Relaxed point defects in PbC2O6 (I-42d)

Each is one defect in a periodic cell, named by the atoms that it adds and removes. Nearby atoms may have rearranged, and its site needn't be the most stable one. Unless it was free, the lattice is the bulk crystal's, which may come from another functional.

One interstitial He atom (C12HeO36Pb6), relaxed in r2SCAN with the lattice free:
55
Lattice="-6.131 6.1325 0.0038 9.1941 -9.1965 7.5445 -18.3746 36.8044 -15.0835" pbc="T T T"
O -18.208 35.274 -13.183
O -16.61 32.846 -12.277
Pb -18.363 33.73 -11.298
O -13.118 25.828 -10.344
O -17.487 35.492 -10.325
C -13.776 26.449 -9.431
O -13.757 27.738 -9.422
C -16.826 28.736 -9.435
O -16.826 33.585 -9.409
C -16.83 34.874 -9.41
O -14.451 25.834 -8.527
O -16.148 29.354 -8.536
O -14.419 31.979 -8.488
He -12.234 24.527 -7.482
Pb -15.305 27.594 -7.537
O -10.94 20.6 -6.562
O -13.549 28.471 -6.559
O -13.576 22.301 -6.535
O -10.92 26.769 -6.53
C -10.32 19.938 -5.65
O -9.031 19.927 -5.658
O -9.327 23.007 -5.655
C -8.038 22.999 -5.65
C -8.057 16.844 -5.633
O -9.347 16.861 -5.637
C -10.303 26.093 -5.628
O -7.432 17.503 -4.725
O -10.94 19.288 -4.731
O -10.924 25.432 -4.718
Pb -9.19 18.395 -3.757
O -3.935 10.504 -2.783
O -8.312 14.023 -2.785
O -8.289 20.158 -2.806
C -4.591 11.125 -1.869
O -7.658 12.117 -1.864
O -4.59 12.414 -1.87
C -7.657 13.407 -1.867
O -7.654 18.25 -1.874
O -5.249 10.505 -0.955
O -7.002 14.025 -0.95
Pb -6.107 6.139 0.021
Pb -0.009 6.121 0.017
O -1.772 5.247 0.99
O -4.35 7.023 0.993
O -0.126 1.545 1.908
C 1.165 1.547 1.907
C -1.156 4.59 1.906
O 0.135 4.589 1.905
O 1.782 2.203 2.822
O -1.771 3.936 2.823
Pb 0.004 3.066 3.786
O 5.264 -4.827 4.761
C 4.611 -4.208 5.678
O 4.612 -2.918 5.678
O 2.2 -1.307 6.588
